Relaxed crystal structures

Ag3(CO3)2 (P-1), relaxed in HSE06:
{"group": "P-1", "cell": {"a": 3.734, "b": 4.827, "c": 9.408, "alpha": 80.81, "beta": 87.09, "gamma": 82.04}, "sites": [["Ag", "1a", 0, 0, 0], ["Ag", "2i", 0.2206, 0.775, 0.5877], ["C", "2i", 0.2284, 0.7727, 0.2512], ["O", "2i", 0.0022, 0.0041, 0.2375], ["O", "2i", 0.3294, 0.6409, 0.3727], ["O", "2i", 0.34, 0.6839, 0.1343]]}
